Relaxed point defects in SrB12O19 (Pmn21)

Each is one defect in a periodic cell, named by the atoms that it adds and removes. Nearby atoms may have rearranged, and its site needn't be the most stable one. Unless it was free, the lattice is the bulk crystal's, which may come from another functional.

One interstitial H atom (B48HO76Sr4, net moment 1 μB), relaxed in r2SCAN with the lattice free:
129
Lattice="-26.6608 4.5056 0.0007 -26.6608 0.0007 4.1763 53.3215 0 0" pbc="T T T"
B -14.646 3.013 0.039
B -12.015 3.013 0.039
B 12.015 3.013 0.039
B 14.646 3.013 0.039
Sr 0 3.56 0.119
O -10.363 0.553 1.433
O -2.35 0.618 1.424
O 2.35 0.618 1.424
O 10.363 0.553 1.433
O 16.298 0.553 1.433
O 24.301 0.607 1.419
O 29.021 0.607 1.419
O 37.023 0.553 1.433
O -8.03 1.105 1.435
O 8.03 1.105 1.435
O 18.632 1.104 1.435
O 34.69 1.104 1.435
O -20.288 2.83 1.431
O -6.373 2.831 1.43
O 6.373 2.831 1.43
O 20.288 2.83 1.431
O -14.743 3.277 1.446
O -11.918 3.277 1.446
O 11.918 3.277 1.446
O 14.743 3.277 1.446
O -22.602 3.438 1.432
O -4.055 3.434 1.434
O 4.055 3.434 1.434
O 22.602 3.438 1.432
O 26.661 1.214 1.646
O 0 1.326 1.609
O -24.952 2.89 1.744
O 24.952 2.89 1.744
O -5.705 0.6 1.788
O 5.705 0.6 1.788
O 20.959 0.598 1.789
O 32.363 0.598 1.789
O -17.073 2.823 1.822
O -9.589 2.823 1.822
O 9.589 2.823 1.822
O 17.073 2.823 1.822
O -1.682 2.929 1.828
O 1.682 2.929 1.828
Sr -13.33 0.942 2.038
Sr 13.33 0.942 2.038
B -15.983 3.645 2.042
B -10.678 3.645 2.042
B 10.678 3.645 2.042
B 15.983 3.645 2.042
B -29.404 3.811 2.041
B -23.918 3.811 2.041
B -19.952 1.496 2.058
B -17.314 1.494 2.054
B -9.347 1.494 2.054
B -6.71 1.497 2.058
B -1.353 1.544 2.136
B 1.353 1.544 2.136
B 6.71 1.497 2.058
B 9.347 1.494 2.054
B 17.314 1.494 2.054
B 19.952 1.496 2.058
B 25.323 1.535 2.124
B 27.999 1.535 2.124
B -32.056 3.795 2.059
B -21.266 3.795 2.059
B -5.396 3.792 2.061
B -2.759 3.829 2.055
B 2.759 3.829 2.055
B 5.396 3.792 2.061
H -26.661 4.162 2.17
O -17.339 1.127 3.525
O -9.322 1.126 3.525
O 9.322 1.126 3.525
O 17.339 1.127 3.525
O -1.418 1.245 3.528
O 1.418 1.245 3.528
O -28.094 1.267 3.526
O -25.227 1.267 3.526
O -19.658 1.726 3.519
O -7.005 1.726 3.519
O 7.005 1.726 3.519
O 19.658 1.726 3.519
O -31.999 3.443 3.521
O -21.322 3.443 3.521
O -5.341 3.436 3.52
O 5.341 3.436 3.52
O -42.342 3.917 3.518
O -37.64 3.917 3.518
O -15.681 3.917 3.518
O -10.979 3.917 3.518
O -29.66 3.991 3.513
O -23.662 3.991 3.513
O -3.016 4.01 3.52
O 3.016 4.01 3.52
O -39.991 3.37 3.732
O -13.33 3.37 3.732
O -14.943 1.611 3.887
O -11.718 1.611 3.887
O 11.718 1.611 3.887
O 14.943 1.611 3.887
O -30.426 1.73 3.923
O -22.895 1.73 3.923
O -3.75 1.731 3.912
O 3.75 1.731 3.912
O -45.655 3.959 3.871
O -34.328 3.959 3.871
O -18.994 3.959 3.871
O -7.666 3.959 3.871
B -16.035 0.725 4.136
B -10.626 0.725 4.136
B 10.626 0.725 4.136
B 16.035 0.725 4.136
B -18.683 0.762 4.149
B -7.978 0.761 4.149
B 7.978 0.761 4.149
B 18.683 0.762 4.149
B -29.335 0.904 4.128
B -23.986 0.904 4.128
B -2.667 0.894 4.127
B 2.667 0.894 4.127
B -33.324 3.059 4.145
B -30.678 3.059 4.14
B -22.643 3.059 4.14
B -19.998 3.059 4.145
B -6.664 3.058 4.145
B -4.019 3.057 4.144
B 4.019 3.057 4.144
B 6.664 3.058 4.145
Sr 0 3.542 4.112
